Relaxed crystal structures

K3TaS4 (I-43m), relaxed in HSE06:
{"group": "I-43m", "cell": {"a": 7.818}, "sites": [["K", "6b", 0, 0.5, 0.5], ["Ta", "2a", 0, 0, 0], ["S", "8c", 0.1684, 0.1684, 0.1684]]}

Ba3BeS4 (I-43m), relaxed in HSE06:
{"group": "I-43m", "cell": {"a": 7.452}, "sites": [["Ba", "6b", 0, 0.5, 0.5], ["Be", "2a", 0, 0, 0], ["S", "8c", 0.1725, 0.1725, 0.1725]]}

Mg3BeS4 (P-43m), relaxed in HSE06:
{"group": "P-43m", "cell": {"a": 5.462}, "sites": [["Mg", "3c", 0, 0.5, 0.5], ["Be", "1a", 0, 0, 0], ["S", "4e", 0.2288, 0.2288, 0.2288]]}

Li3TaS4 (P-43m), relaxed in HSE06:
{"group": "P-43m", "cell": {"a": 6.085}, "sites": [["Li", "3d", 0.5, 0, 0], ["Ta", "1a", 0, 0, 0], ["S", "4e", 0.2148, 0.2148, 0.2148]]}

Na3TaS4 (P-43m), relaxed in HSE06:
{"group": "P-43m", "cell": {"a": 6.917}, "sites": [["Na", "3d", 0.5, 0, 0], ["Ta", "1a", 0, 0, 0], ["S", "4e", 0.1899, 0.1899, 0.1899]]}

Li3TaS4 (I-43m), relaxed in HSE06:
{"group": "I-43m", "cell": {"a": 6.781}, "sites": [["Li", "6b", 0, 0.5, 0.5], ["Ta", "2a", 0, 0, 0], ["S", "8c", 0.1931, 0.1931, 0.1931]]}

Li3TaS4 (P2/c), relaxed in HSE06:
{"group": "P2/c", "cell": {"a": 6.385, "b": 7.322, "c": 6.187, "beta": 109.88}, "sites": [["Ta", "2e", 0, 0.1614, 0.25], ["Li", "2e", 0, 0.628, 0.25], ["Li", "2f", 0.5, 0.3543, 0.25], ["Li", "2f", 0.5, 0.8752, 0.25], ["S", "4g", 0.2246, 0.109, 0.0051], ["S", "4g", 0.2491, 0.3657, 0.4869]]}

Li3TaS4 (Pmn21), relaxed in HSE06:
{"group": "Pmn2_1", "cell": {"a": 7.956, "b": 6.89, "c": 6.374}, "sites": [["Ta", "2a", 0, 0.8273, 0], ["Li", "4b", 0.2469, 0.3282, -0.0032], ["Li", "2a", 0, 0.1567, 0.4936], ["S", "2a", 0, 0.824, 0.3562], ["S", "2a", 0, 0.1398, 0.8849], ["S", "4b", 0.2357, 0.6721, 0.8856]]}

Li3TaS4 (I-42m), relaxed in HSE06:
{"group": "I-42m", "cell": {"a": 5.636, "c": 10.958}, "sites": [["Ta", "2a", 0, 0, 0], ["Li", "2b", 0, 0, 0.5], ["Li", "4d", 0, 0.5, 0.25], ["S", "8i", 0.2333, 0.2333, 0.1196]]}
